Relaxed point defects in ZnSiPAs (Cc)

Each is one defect in a periodic cell, named by the atoms that it adds and removes. Nearby atoms may have rearranged, and its site needn't be the most stable one. Unless it was free, the lattice is the bulk crystal's, which may come from another functional.

One interstitial P atom (As12P13Si12Zn12, charge -1), loosely relaxed in r2SCAN:
49
Lattice="-3.8637 7.7659 -5.3221 -3.9069 7.7659 5.3547 7.7706 7.7659 -0.0326" pbc="T T T"
P -2.004 10.605 -4.02
As 2.104 10.662 -3.854
P 2.027 14.596 -3.817
Zn -2.036 4.784 -2.689
Si -1.891 8.773 -2.72
Zn -1.974 12.561 -2.697
Zn 1.943 8.487 -2.64
Si 2.031 12.679 -2.627
Zn 1.897 16.527 -2.571
As 0.021 4.791 -1.39
As -3.779 8.72 -1.352
P -0.045 8.8 -1.403
P -3.946 12.735 -1.414
As 3.999 8.657 -1.299
As 0.058 12.576 -1.336
P 3.858 12.721 -1.322
P -0.095 16.607 -1.327
Si -3.988 14.599 -0.169
Si 0.038 2.853 -0.055
Zn 0.01 6.856 -0.058
Si 0.01 10.61 -0.052
Zn -4.04 10.785 -0.106
Si 3.995 14.579 -0.053
Zn 3.844 10.745 -0.045
Zn -0.125 14.629 0
Si 0.011 18.434 -0.011
Zn -0.125 22.4 -0.025
Si 4.14 6.749 0.155
Zn -3.884 18.355 0.198
P -2.226 14.521 1.116
As -2.013 10.614 1.164
As 2.043 14.646 1.248
P -1.943 6.718 1.289
As 2.054 6.835 1.305
P 1.862 10.568 1.263
As 5.882 10.71 1.289
As -5.841 14.602 1.297
P 1.867 18.398 1.278
Si -2.199 12.606 2.32
Zn 1.927 12.515 2.529
Si -1.887 4.894 2.611
Zn -2.072 8.666 2.594
Si 1.962 8.786 2.624
Si 1.969 16.567 2.618
P -0.347 13.464 2.824
As -0.026 8.79 3.898
As 3.948 12.59 3.917
P -3.97 8.805 3.972
P 0.523 12.591 4.549

One interstitial P atom (As12P13Si12Zn12, charge -3), loosely relaxed in r2SCAN:
49
Lattice="-3.8637 7.7659 -5.3221 -3.9069 7.7659 5.3547 7.7706 7.7659 -0.0326" pbc="T T T"
P -1.924 10.553 -4.015
As 1.987 10.8 -4.004
P 1.936 14.535 -4.041
Zn -1.944 4.753 -2.652
Si -1.813 8.725 -2.67
Zn -2.045 12.531 -2.669
Si 1.98 12.73 -2.696
Zn 1.762 16.421 -2.648
Zn 1.892 8.929 -2.509
P -4.087 12.561 -1.464
As -3.83 8.594 -1.399
P 3.847 12.695 -1.422
P -0.212 16.631 -1.38
As 0.095 4.795 -1.289
As 4.027 8.657 -1.346
As 0.043 12.609 -1.303
As 0.045 20.314 -1.345
P -0.073 8.886 -1.249
As -3.714 15.953 -1.023
Zn -4.144 10.585 -0.109
Zn 4.006 10.753 -0.148
Si 3.922 14.469 -0.063
Zn -3.927 18.244 -0.081
Si 0.111 2.827 -0.01
Si 3.935 6.719 -0.008
Zn -0.044 6.87 0.007
Zn -0.149 14.726 0.036
Si 0.01 18.37 -0.004
Zn 0.038 22.363 0.023
Si 0.075 10.687 0.156
Si -3.52 13.99 0.285
As -2.302 11.833 0.733
P 2.156 10.684 1.145
P -2.035 6.634 1.283
As 5.921 10.627 1.253
As 1.992 14.597 1.287
P 1.845 18.34 1.329
As 1.982 6.875 1.35
As -5.645 14.52 1.374
P -1.892 14.769 1.654
P -0.498 9.984 2.16
Si -1.981 4.805 2.562
Si 1.591 8.955 2.55
Zn 1.88 12.511 2.602
Si 2.02 16.506 2.646
Zn -1.933 8.377 2.823
Si -1.84 12.818 2.759
P -3.907 8.781 3.997
P -0.024 12.588 4.048

One interstitial P atom (As12P13Si12Zn12, charge +2, atomic moments summing to 0.6 μB), loosely relaxed in r2SCAN:
49
Lattice="-3.8637 7.7659 -5.3221 -3.9069 7.7659 5.3547 7.7706 7.7659 -0.0326" pbc="T T T"
P -1.934 10.592 -3.993
As 2.019 10.674 -3.982
P 1.904 14.443 -4.009
Zn -1.999 4.862 -2.684
Zn 1.867 8.634 -2.655
Si -1.879 8.766 -2.679
Si 2.023 12.625 -2.675
Zn 1.933 16.37 -2.663
Zn -1.936 12.481 -2.622
As 3.965 8.593 -1.399
P 3.853 12.672 -1.371
As 0.123 20.238 -1.379
As 0.022 4.793 -1.328
As -3.789 8.655 -1.315
P -0.057 8.776 -1.325
As 0.117 12.555 -1.29
P -3.869 12.66 -1.298
As -3.822 16.418 -1.297
P -0.013 16.515 -1.33
Zn 4.032 10.65 -0.172
Si 0.119 2.855 -0.005
Zn -0.064 6.837 0.009
Si 0.013 10.606 -0.005
Zn -3.922 10.705 0.015
Si -3.844 14.483 0.021
Si 3.991 14.481 -0.021
Zn -0.144 14.594 0.007
Si 0.027 18.313 0.024
Zn -3.905 18.43 0.044
Zn -0.125 22.425 -0.03
Si 3.895 6.728 0.057
P 1.964 10.256 1.201
As 1.998 14.948 1.178
As 5.978 10.644 1.318
As -5.81 14.605 1.311
P 1.882 18.488 1.294
P -1.979 6.69 1.368
As 1.966 6.757 1.374
As -1.884 10.697 1.381
P -2.031 14.471 1.371
P 3.061 12.031 1.773
Si -1.779 4.85 2.656
Zn -1.993 8.636 2.679
Si -1.971 12.644 2.69
Si 2.01 16.71 2.659
Si 1.998 8.631 2.754
Zn 1.453 13.342 2.803
P -3.934 8.826 4
P -0.208 12.655 4.117

One interstitial As atom (As13P12Si12Zn12, charge +1), loosely relaxed in r2SCAN:
49
Lattice="-3.8637 7.7659 -5.3221 -3.9069 7.7659 5.3547 7.7706 7.7659 -0.0326" pbc="T T T"
As -2.053 6.821 -4.031
P -1.956 10.612 -3.95
P 1.904 14.494 -4.032
Zn -1.96 4.784 -2.693
Si -1.901 8.746 -2.699
Zn 1.871 8.733 -2.666
Si 2.105 12.671 -2.723
Zn 1.911 16.396 -2.676
Zn -1.984 12.551 -2.593
As 0.082 4.77 -1.357
As 3.972 8.636 -1.426
P -0.07 8.728 -1.372
P 3.897 12.656 -1.364
P -0.056 16.68 -1.394
As -3.809 8.691 -1.34
As 0.194 12.458 -1.335
P -3.965 12.69 -1.33
As -3.845 16.441 -1.325
Zn 3.868 10.683 -0.064
Si 4.131 14.509 -0.113
Zn -0.156 22.43 -0.082
Si 0.075 2.876 0.019
Si 3.956 6.718 -0.037
Zn 0.051 6.801 -0.038
Si 0.05 10.489 -0.024
Zn -3.935 10.739 -0.005
Si -4.05 14.504 -0.011
Zn -3.968 18.487 0.029
Si 0.081 18.461 -0.016
Zn -0.718 15.19 0.13
As 0.636 13.469 0.873
P 1.917 10.394 1.247
P -1.857 6.705 1.289
As 2.046 6.741 1.333
As -1.882 10.699 1.307
As 5.886 10.677 1.303
P 1.907 18.39 1.293
As -1.877 18.506 1.31
P -2.406 14.516 1.465
As 2.625 14.543 1.646
Si -1.896 4.877 2.62
Zn -2.006 8.645 2.636
Si 1.958 8.677 2.632
Si -1.909 12.631 2.64
Si 2.029 16.617 2.637
Zn 1.849 12.128 2.782
As 3.926 12.586 3.945
P -3.924 8.858 4.008
P -0.097 12.663 4.006

One interstitial As atom (As13P12Si12Zn12, charge +3), loosely relaxed in r2SCAN:
49
Lattice="-3.8637 7.7659 -5.3221 -3.9069 7.7659 5.3547 7.7706 7.7659 -0.0326" pbc="T T T"
P -2.037 10.622 -4.005
P 1.893 14.483 -4.031
Zn -1.978 4.781 -2.73
Zn 1.821 8.667 -2.707
Si -1.903 8.791 -2.7
Zn -1.984 12.564 -2.702
Si 1.991 12.651 -2.717
Zn 1.877 16.394 -2.678
As 3.936 8.523 -1.473
As 0.008 4.85 -1.357
As -3.822 8.717 -1.363
P -0.077 8.844 -1.355
As 0.065 12.615 -1.382
P 3.845 12.687 -1.414
P -3.861 12.7 -1.301
As -3.845 16.456 -1.32
P -0.038 16.567 -1.342
As 0.134 20.359 -1.291
Zn 3.914 10.523 -0.292
Si 0.053 2.903 -0.071
Si -0.022 10.698 -0.071
Si 3.973 14.552 -0.099
Si 3.89 6.735 0.032
Zn -0.08 6.903 -0.038
Zn -3.943 10.737 -0.001
Si -3.848 14.524 0.006
Zn -0.156 14.612 -0.029
Si 0.007 18.353 0.004
Zn -0.101 22.512 0.013
Zn -3.991 18.44 0.05
As 1.974 14.689 1.23
P -1.991 6.75 1.33
As 1.942 6.868 1.324
P 1.872 10.522 1.267
As -1.902 10.731 1.343
As 5.92 10.707 1.336
P -2.035 14.504 1.34
As -5.8 14.605 1.328
P 1.873 18.376 1.27
As -1.925 18.473 1.335
As 3.5 12.278 1.473
Si 2.004 16.583 2.635
Si -1.769 4.936 2.689
Zn -2.003 8.687 2.653
Si 1.981 8.743 2.72
Si -1.99 12.675 2.651
Zn 1.548 12.789 2.857
P -3.947 8.848 3.976
P -0.272 12.653 4.124

One interstitial As atom (As13P12Si12Zn12, charge -1), relaxed in r2SCAN:
49
Lattice="-3.8637 7.7659 -5.3221 -3.9069 7.7659 5.3547 7.7706 7.7659 -0.0326" pbc="T T T"
P -1.964 10.599 -4.054
As -1.824 6.875 -3.985
P 1.811 14.496 -4.014
Zn -2.053 4.735 -2.766
Zn 1.897 8.671 -2.722
Si -1.876 8.808 -2.691
Zn -1.902 12.529 -2.739
Si 2.013 12.634 -2.729
Zn 1.839 16.444 -2.683
As -0.022 4.8 -1.394
As -3.824 8.663 -1.36
As 3.958 8.692 -1.393
P -0.069 8.771 -1.389
As 0.098 12.486 -1.374
P -3.782 12.683 -1.398
P 3.83 12.674 -1.395
As -3.818 16.423 -1.358
P -0.089 16.358 -1.328
As 0.859 20.781 -0.539
Si -0.005 18.33 -0.181
Zn -0.115 6.83 -0.051
Si 3.883 6.76 -0.065
Si 0.011 10.548 -0.065
Si 3.943 14.487 -0.051
Si 0.047 2.891 -0.036
Zn -3.96 10.744 -0.032
Zn 3.835 10.745 -0.016
Si -3.794 14.484 -0.024
Zn -0.07 14.471 -0.016
Zn -3.934 18.472 -0.021
Zn -0.23 22.736 0.082
P 1.826 10.512 1.235
P 1.832 18.328 1.225
P -2.021 6.693 1.335
As 1.943 6.797 1.254
As -1.92 10.696 1.313
As 5.908 10.75 1.312
P -1.985 14.472 1.327
As 2.003 14.618 1.282
As -1.883 18.48 1.27
Zn 1.49 12.607 2.493
Zn -2.011 8.641 2.634
Si 1.979 8.705 2.619
Si -1.997 12.646 2.641
Si 1.978 16.547 2.595
Si -1.889 4.939 2.784
As 3.53 11.676 3.1
P -3.951 8.901 3.941
P -0.21 12.681 3.998

One interstitial As atom (As13P12Si12Zn12, charge -3), relaxed in r2SCAN:
49
Lattice="-3.8637 7.7659 -5.3221 -3.9069 7.7659 5.3547 7.7706 7.7659 -0.0326" pbc="T T T"
P -1.918 10.553 -4.019
As 1.985 10.795 -4.007
P 1.94 14.531 -4.026
Zn -1.937 4.752 -2.652
Si -1.816 8.73 -2.668
Zn -2.061 12.527 -2.669
Si 1.977 12.722 -2.696
Zn 1.781 16.418 -2.643
Zn 1.898 8.932 -2.504
P -4.109 12.587 -1.48
As -3.824 8.605 -1.386
P 3.846 12.706 -1.43
P -0.196 16.621 -1.377
As 0.044 20.308 -1.35
As 0.106 4.781 -1.294
As 4.027 8.672 -1.344
P -0.068 8.876 -1.251
As 0.033 12.621 -1.307
As -3.698 15.948 -1.028
Zn 4.013 10.767 -0.157
Zn -4.163 10.613 -0.131
Si 3.925 14.472 -0.064
Zn -3.925 18.25 -0.09
Si 0.117 2.815 -0.015
Si 3.947 6.738 -0.003
Zn -0.028 6.858 0.004
Si 0.008 18.37 -0.005
Zn 0.029 22.351 0.027
Si 0.117 10.693 0.111
Zn -0.16 14.728 0.057
Si -3.535 14.006 0.301
As -2.335 11.884 0.698
P 2.17 10.672 1.145
As 5.923 10.606 1.239
P -2.028 6.61 1.272
As 1.993 14.593 1.284
P 1.842 18.339 1.325
As 1.994 6.876 1.353
As -5.658 14.526 1.378
P -1.9 14.773 1.669
As -0.593 10.071 2.208
Si -1.989 4.778 2.543
Si 1.65 8.939 2.573
Zn 1.879 12.506 2.603
Si 2.016 16.503 2.644
Si -1.828 12.803 2.75
Zn -1.945 8.283 2.866
P -3.919 8.762 4.003
P -0.017 12.607 4.057

One interstitial As atom (As13P12Si12Zn12, charge +2, atomic moments summing to 0.6 μB), loosely relaxed in r2SCAN:
49
Lattice="-3.8637 7.7659 -5.3221 -3.9069 7.7659 5.3547 7.7706 7.7659 -0.0326" pbc="T T T"
As -2.004 6.816 -4.01
P -1.957 10.607 -3.962
P 1.915 14.484 -4.023
Zn -1.933 4.756 -2.691
Si -1.883 8.749 -2.69
Zn 1.884 8.727 -2.658
Si 2.116 12.668 -2.714
Zn 1.958 16.394 -2.69
Zn -2.014 12.56 -2.634
As 3.96 8.624 -1.4
P -0.057 8.709 -1.363
As 0.157 12.426 -1.381
P 3.911 12.636 -1.37
P -0.023 16.73 -1.435
As 0.093 4.759 -1.342
As -3.789 8.682 -1.328
P -3.944 12.667 -1.323
As -3.829 16.448 -1.326
As 0.128 20.379 -1.339
Zn 3.867 10.681 -0.055
Si 4.116 14.482 -0.12
Si 0.073 2.852 0.013
Si 3.954 6.713 -0.016
Zn 0.023 6.789 -0.023
Si 0.052 10.479 -0.026
Zn -3.934 10.724 0.007
Si -4.023 14.496 -0.03
Zn -3.961 18.484 0.036
Si 0.076 18.472 -0.009
Zn -0.125 22.445 -0.044
Zn -0.794 15.279 0.056
As 0.447 13.406 0.846
P -1.897 6.697 1.312
As 2.035 6.785 1.339
P 1.914 10.495 1.259
As -1.879 10.688 1.311
As 5.89 10.674 1.299
P 1.906 18.356 1.295
As -1.877 18.499 1.321
P -2.371 14.488 1.48
As 2.444 14.534 1.514
Si -1.872 4.862 2.628
Zn -2.001 8.642 2.642
Si 1.965 8.739 2.622
Si -1.883 12.597 2.679
Si 2.002 16.589 2.664
Zn 1.931 12.274 2.799
P -3.923 8.831 3.996
P -0.057 12.659 4.022

One interstitial Zn atom (As12P12Si12Zn13, charge +2), relaxed in r2SCAN:
49
Lattice="-3.8637 7.7659 -5.3221 -3.9069 7.7659 5.3547 7.7706 7.7659 -0.0326" pbc="T T T"
P -1.987 10.59 -4.004
As 1.983 10.725 -3.981
P 1.886 14.486 -4.014
Zn 1.882 8.669 -2.664
Si -1.907 8.756 -2.681
Zn -2.011 12.53 -2.684
Si 2 12.667 -2.671
Zn 1.944 16.406 -2.672
Zn -2.007 4.759 -2.646
As 0.067 4.821 -1.365
P -0.072 8.803 -1.364
As 0.047 12.576 -1.372
As -3.814 8.695 -1.295
As 3.942 8.677 -1.346
P -3.894 12.697 -1.288
P 3.828 12.707 -1.346
As -3.891 16.452 -1.272
P -0.106 16.578 -1.311
As 0.103 20.351 -1.299
Si 0.133 2.863 -0.097
Si -0.029 10.638 -0.077
Zn 3.816 10.74 -0.095
Si 3.911 6.755 -0.005
Zn -0.066 6.868 -0.024
Zn -3.949 10.745 0.033
Si -3.849 14.512 0.037
Zn -0.058 14.54 0.042
Si 3.937 14.517 -0.012
Zn -3.955 18.522 0.029
Si 0.032 18.393 0.096
Zn -0.089 22.514 0.068
P -1.988 6.745 1.323
As 1.963 6.808 1.321
P 1.774 10.564 1.333
As 5.997 10.768 1.294
P -2.004 14.516 1.343
As 1.996 14.599 1.328
P 1.892 18.358 1.343
As -1.894 10.726 1.352
As -5.8 14.563 1.369
Zn 3.869 10.675 2.499
Zn -2.016 8.668 2.649
Si -1.812 4.963 2.684
Si 1.852 8.704 2.682
Zn 1.78 12.582 2.663
Si -1.903 12.68 2.658
Si 1.964 16.537 2.662
P -3.953 8.807 3.977
P -0.105 12.699 4.029

One interstitial Si atom (As12P12Si13Zn12, charge +4), loosely relaxed in r2SCAN:
49
Lattice="-3.8637 7.7659 -5.3221 -3.9069 7.7659 5.3547 7.7706 7.7659 -0.0326" pbc="T T T"
P -2.035 10.582 -3.99
As 1.965 10.713 -3.982
P 1.887 14.449 -4.028
Si -1.912 8.737 -2.683
Zn 1.893 8.67 -2.659
Zn -2.013 12.525 -2.687
Si 2.015 12.646 -2.67
Zn 2.038 16.325 -2.666
Zn -2.014 4.748 -2.641
As 0.057 4.825 -1.375
P -0.063 8.801 -1.381
As 0.056 12.58 -1.402
P -0.108 16.665 -1.398
As 0.119 20.268 -1.392
As -3.783 8.701 -1.259
As 3.944 8.678 -1.329
P -3.867 12.71 -1.269
P 3.832 12.717 -1.333
As -3.925 16.462 -1.234
Si 0.153 2.851 -0.149
Si -0.05 10.65 -0.12
Zn 3.831 10.75 -0.131
Si 3.898 6.76 0.012
Zn -0.057 6.871 -0.044
Zn -3.94 10.758 0.042
Si 3.957 14.518 -0.001
Zn -3.989 18.532 0.046
Si -3.853 14.516 0.052
Zn -0.053 14.482 0.061
Si 0.032 18.391 0.135
Zn -0.099 22.577 0.094
P -1.964 6.756 1.313
As 1.95 6.801 1.326
P -2 14.532 1.341
As 2.001 14.627 1.312
P 1.897 18.36 1.346
P 1.771 10.573 1.416
As -1.867 10.733 1.358
As 6.013 10.755 1.373
As -5.813 14.537 1.365
Si 3.852 10.657 2.451
Zn -1.998 8.669 2.637
Si -1.747 5.006 2.684
Si 1.786 8.67 2.701
Zn 1.681 12.649 2.66
Si -1.904 12.69 2.655
Si 1.956 16.546 2.667
P -3.946 8.797 3.946
P -0.141 12.703 4.061

One interstitial Si atom (As12P12Si13Zn12, charge +2), loosely relaxed in r2SCAN:
49
Lattice="-3.8637 7.7659 -5.3221 -3.9069 7.7659 5.3547 7.7706 7.7659 -0.0326" pbc="T T T"
As -1.881 6.852 -3.982
P -1.967 10.625 -3.984
As 2.016 10.752 -4.003
P 1.873 14.52 -3.992
Zn -2.047 4.804 -2.676
Zn 1.918 8.687 -2.709
Si -1.879 8.792 -2.671
Si 1.998 12.697 -2.672
Zn 1.89 16.469 -2.686
Zn -1.984 12.542 -2.628
As 0.055 4.676 -1.421
P -0.034 8.817 -1.362
As -3.818 8.742 -1.341
As 3.921 8.739 -1.342
As 0.079 12.598 -1.328
P -3.914 12.716 -1.302
P 3.831 12.747 -1.34
As -3.785 16.489 -1.263
P -0.008 16.596 -1.306
As 0.068 20.365 -1.312
Zn 0.038 6.677 -0.212
Si 3.95 6.789 -0.043
Si 0.087 10.658 -0.009
Zn -4.003 10.758 0.009
Zn 3.832 10.8 -0.026
Si -3.847 14.508 0.046
Zn -0.039 14.637 0.009
Si 3.913 14.592 -0.042
Si 0.048 18.422 0.008
Si 0.035 2.871 0.064
Zn -3.95 18.602 0.051
Zn -0.089 22.359 0.058
As 2.023 6.836 1.349
P 1.918 10.671 1.34
As -1.907 10.78 1.317
As 5.857 10.773 1.33
P -1.989 14.512 1.327
As 2.009 14.641 1.349
P 1.868 18.405 1.338
P -1.987 6.748 1.35
Si -0.293 8.493 1.442
Si -1.886 4.907 2.733
Si 2.058 8.835 2.674
Zn 1.895 12.605 2.67
Si -1.874 12.705 2.679
Si 1.928 16.581 2.665
Zn -2.255 8.789 2.866
P -0.051 12.734 3.996
P -4.102 8.799 4.141

One interstitial Si atom (As12P12Si13Zn12, charge +3, atomic moments summing to 0.6 μB), loosely relaxed in r2SCAN:
49
Lattice="-3.8637 7.7659 -5.3221 -3.9069 7.7659 5.3547 7.7706 7.7659 -0.0326" pbc="T T T"
As -1.882 6.849 -3.982
P -1.964 10.618 -3.991
As 2.004 10.722 -4.012
P 1.878 14.514 -3.991
Zn -2.047 4.808 -2.67
Zn 1.924 8.67 -2.69
Si -1.89 8.79 -2.671
Si 2 12.685 -2.685
Zn 1.9 16.463 -2.691
Zn -1.997 12.534 -2.637
As 0.064 4.696 -1.414
P -0.038 8.83 -1.358
As -3.818 8.737 -1.341
As 3.93 8.746 -1.336
As 0.077 12.626 -1.349
P -3.907 12.702 -1.296
P 3.83 12.738 -1.343
As -3.776 16.472 -1.305
P 0.016 16.604 -1.301
As 0.056 20.364 -1.32
Zn 0.012 6.698 -0.189
Si 3.902 14.588 -0.05
Si 3.956 6.799 -0.044
Zn -4.007 10.742 0.009
Si 0.088 10.686 -0.04
Zn 3.829 10.804 -0.02
Si -3.85 14.497 0.045
Zn -0.04 14.655 0.019
Si 0.058 18.428 0.015
Zn -3.962 18.604 0.034
Si 0.029 2.884 0.074
Zn -0.089 22.367 0.05
P 1.908 10.663 1.336
As -1.892 10.767 1.3
As 5.855 10.775 1.342
P -1.986 14.502 1.331
As 2.006 14.635 1.35
P 1.875 18.406 1.349
P -2.001 6.74 1.36
As 2.033 6.855 1.382
Si -0.304 8.485 1.455
Si -1.884 4.902 2.75
Si 2.093 8.852 2.688
Zn 1.888 12.604 2.669
Si -1.857 12.699 2.69
Si 1.926 16.579 2.66
Zn -2.284 8.775 2.837
P -0.042 12.74 4.003
P -4.103 8.812 4.14

One interstitial Si atom (As12P12Si13Zn12, charge +1, atomic moments summing to 0.4 μB), loosely relaxed in r2SCAN:
49
Lattice="-3.8637 7.7659 -5.3221 -3.9069 7.7659 5.3547 7.7706 7.7659 -0.0326" pbc="T T T"
As -1.889 6.864 -3.996
P -1.986 10.646 -3.984
P 1.859 14.504 -3.984
Zn -2.05 4.821 -2.676
Zn 1.922 8.707 -2.747
Si -1.864 8.8 -2.678
Zn 1.919 16.466 -2.695
Zn -1.929 12.55 -2.586
Si 1.942 12.67 -2.65
As 0.038 4.682 -1.411
P -0.006 8.758 -1.418
As 3.917 8.766 -1.364
P 3.802 12.768 -1.375
As -3.802 8.745 -1.343
P -3.913 12.74 -1.331
P 0.038 16.572 -1.281
As 0.074 20.369 -1.337
As 0.081 12.444 -1.233
As -3.755 16.541 -1.239
Zn -0.04 6.711 -0.238
Si 3.951 6.821 -0.052
Zn 3.837 10.838 -0.056
Zn -3.989 10.783 -0.014
Si -3.853 14.524 0.027
Zn -0.065 14.56 -0.033
Si 3.884 14.575 -0.044
Si 0.056 18.433 -0.004
Si 0.027 2.864 0.053
Zn -3.97 18.654 0.056
Zn -0.107 22.352 0.06
Si 0.075 10.38 0.184
P -1.991 6.774 1.331
As -1.949 10.804 1.35
As 5.85 10.78 1.315
P -2.002 14.527 1.309
As 1.972 14.664 1.333
P 1.876 18.429 1.322
As -1.9 18.534 1.316
As 2.023 6.853 1.352
P 1.976 10.702 1.359
Si -0.173 8.302 1.654
Si 1.926 16.602 2.645
Si -1.88 4.939 2.693
Si 2.149 8.891 2.684
Zn 1.889 12.638 2.662
Si -1.909 12.731 2.664
Zn -2.273 8.84 2.805
P -0.075 12.769 3.98
P -4.102 8.787 4.128

P in place of one Zn atom (As12P13Si12Zn11, charge +3), relaxed in r2SCAN:
48
Lattice="-3.8637 7.7659 -5.3221 -3.9069 7.7659 5.3547 7.7706 7.7659 -0.0326" pbc="T T T"
P -1.974 10.616 -3.994
As 1.991 10.719 -3.997
P 1.951 14.515 -4.041
Zn 1.856 8.662 -2.69
Zn -1.983 12.554 -2.672
Si 2.03 12.632 -2.652
Zn -2.035 4.707 -2.618
Si -1.942 8.827 -2.637
Zn 1.91 16.478 -2.648
As 3.922 8.706 -1.369
P -0.067 8.792 -1.357
As 0.049 4.759 -1.345
As -3.845 8.692 -1.294
As 0.05 12.604 -1.343
P -3.923 12.676 -1.333
P 3.836 12.696 -1.33
As -3.812 16.482 -1.33
P -0.051 16.633 -1.34
As 0.038 20.365 -1.325
Si 3.924 6.763 -0.088
Si -3.823 14.517 -0.08
Zn -0.026 6.847 -0.004
Si 0.037 10.631 -0.017
Zn -3.945 10.747 0.02
Zn 3.797 10.747 -0.02
Si 3.93 14.518 -0.012
Zn -0.108 14.659 -0.004
Zn -3.955 18.52 0.014
P -0.05 22.382 0.011
Si 0.024 2.879 0.088
Si 0.051 18.375 0.099
P -1.985 6.748 1.32
As 2.047 6.837 1.346
P 1.88 10.609 1.315
As -1.908 10.716 1.342
As 5.818 10.739 1.342
P -2.07 14.491 1.344
As 1.972 14.575 1.306
As -5.817 14.567 1.359
P 1.926 18.342 1.359
Si 1.985 8.796 2.646
Zn 1.78 12.558 2.625
Si -1.857 4.959 2.657
Zn -1.973 8.655 2.665
Si -1.927 12.649 2.663
Si 1.932 16.472 2.653
P -0.1 12.686 3.997
P -3.944 8.749 4.071

P in place of one Zn atom (As12P13Si12Zn11, charge +1), relaxed in r2SCAN:
48
Lattice="-3.8637 7.7659 -5.3221 -3.9069 7.7659 5.3547 7.7706 7.7659 -0.0326" pbc="T T T"
As -1.889 6.842 -3.954
P -1.987 10.64 -4.001
P 1.952 14.496 -4.037
Zn 1.851 8.657 -2.673
Si -1.93 8.828 -2.654
Si 2.038 12.632 -2.689
Zn 1.921 16.448 -2.685
Zn -2.039 4.731 -2.65
Zn -2.004 12.564 -2.648
As 3.928 8.702 -1.36
As 0.07 12.559 -1.353
P -0.038 16.482 -1.363
As 0.03 4.883 -1.348
As -3.838 8.698 -1.296
P -0.084 8.813 -1.34
P -3.952 12.695 -1.313
P 3.833 12.697 -1.329
As -3.823 16.467 -1.328
As 0.027 20.15 -1.348
Si 3.941 6.758 -0.057
P -0.04 22.406 -0.097
Si 0.029 2.982 0.027
Zn -0.078 6.899 0.024
Si 0.052 10.636 -0.006
Zn 3.811 10.744 -0.003
Zn -3.941 10.755 0.034
Si -3.843 14.527 -0.02
Si 3.925 14.522 0.002
Zn -0.066 14.578 0.004
Si 0.056 18.266 0.01
Zn -3.949 18.517 0.02
As 2.016 6.828 1.323
P 1.879 10.597 1.325
As 5.862 10.739 1.324
P -2.021 14.498 1.331
P 1.888 18.346 1.324
As -1.891 18.457 1.339
P -2.02 6.729 1.377
As -1.893 10.737 1.354
As 1.992 14.591 1.365
Si -1.924 4.893 2.693
Zn -2.028 8.683 2.687
Si 1.988 8.764 2.652
Zn 1.827 12.525 2.651
Si -1.929 12.681 2.674
Si 1.965 16.545 2.673
P -3.971 8.964 4.042
P -0.09 12.694 3.998

As in place of one Zn atom (As13P12Si12Zn11, charge +3), relaxed in r2SCAN:
48
Lattice="-3.8637 7.7659 -5.3221 -3.9069 7.7659 5.3547 7.7706 7.7659 -0.0326" pbc="T T T"
As -1.833 6.797 -3.951
P -1.972 10.613 -3.997
As 1.988 10.719 -3.995
P 1.866 14.506 -3.987
Zn 1.866 8.663 -2.685
Zn -1.984 12.547 -2.668
Zn -2.028 4.703 -2.607
Si -1.925 8.831 -2.632
Si 2.012 12.622 -2.638
Zn 1.901 16.481 -2.641
As 3.929 8.705 -1.361
P -0.059 8.804 -1.352
As 0.039 20.291 -1.376
As 0.057 4.778 -1.34
As -3.841 8.687 -1.304
As 0.043 12.601 -1.328
P -3.923 12.675 -1.33
P 3.832 12.696 -1.334
As -3.815 16.481 -1.331
P -0.059 16.618 -1.336
Si 3.899 6.759 -0.08
Si -3.805 14.518 -0.076
Zn -0.041 6.863 -0.002
Si 0.037 10.631 -0.01
Zn -3.95 10.741 0.011
Zn 3.798 10.748 -0.02
Si 3.928 14.517 -0.015
Zn -0.093 14.653 0.008
Zn -3.954 18.517 0.016
As -0.047 22.375 0.007
Si 0.032 2.895 0.076
Si 0.042 18.362 0.09
P -1.992 6.742 1.322
As 2.021 6.832 1.349
P 1.879 10.609 1.315
As -1.911 10.721 1.333
As 5.828 10.731 1.33
P -2.052 14.492 1.348
As 1.981 14.584 1.317
P 1.915 18.354 1.346
Si -1.849 4.943 2.648
Zn -1.963 8.662 2.648
Si 1.98 8.794 2.646
Zn 1.772 12.557 2.618
Si 1.929 16.497 2.644
Si -1.922 12.648 2.664
P -3.935 8.833 4.009
P -0.1 12.684 4.001

Zn in place of one P atom (As12P11Si12Zn13, charge +1), relaxed in r2SCAN:
48
Lattice="-3.8637 7.7659 -5.3221 -3.9069 7.7659 5.3547 7.7706 7.7659 -0.0326" pbc="T T T"
P -2.022 10.587 -4.041
As 1.966 10.76 -4.019
P 1.887 14.502 -4.006
Zn 2.238 8.64 -2.909
Si -1.939 8.662 -2.828
Zn -2.046 4.779 -2.705
Zn -2.005 12.504 -2.671
Si 1.976 12.686 -2.655
Zn 1.857 16.438 -2.661
As 0.029 4.781 -1.389
As -3.813 8.677 -1.367
Zn -0.162 8.979 -1.376
P -3.939 12.694 -1.355
P 3.821 12.695 -1.356
As 3.992 8.719 -1.303
As 0.04 12.557 -1.308
As -3.838 16.457 -1.319
P -0.062 16.579 -1.301
As 0.057 20.34 -1.324
Zn -0.148 22.404 -0.064
Si 0.007 2.859 -0.016
Si 3.93 6.755 -0.011
Zn -3.927 10.734 -0.03
Zn 3.818 10.791 0.017
Si -3.897 14.501 -0.022
Si 3.907 14.527 -0.048
Zn -0.085 14.635 0.022
Si 0.044 18.414 0
Zn -3.998 18.513 -0.001
Zn -0.027 6.548 0.219
Si 0.189 10.676 0.154
As -5.879 14.515 1.23
P -2.045 6.743 1.347
As -1.866 10.732 1.331
As 5.861 10.719 1.319
P -2.075 14.45 1.342
As 1.982 14.609 1.332
P 1.895 18.376 1.294
As 2.021 6.886 1.359
P 1.975 10.696 1.457
Si 1.986 16.567 2.633
Si -1.926 4.891 2.676
Zn -2.025 8.699 2.67
Si 1.982 8.828 2.707
Si -1.908 12.647 2.683
Zn 1.87 12.627 2.73
P -3.97 8.818 3.991
P -0.09 12.714 4.016
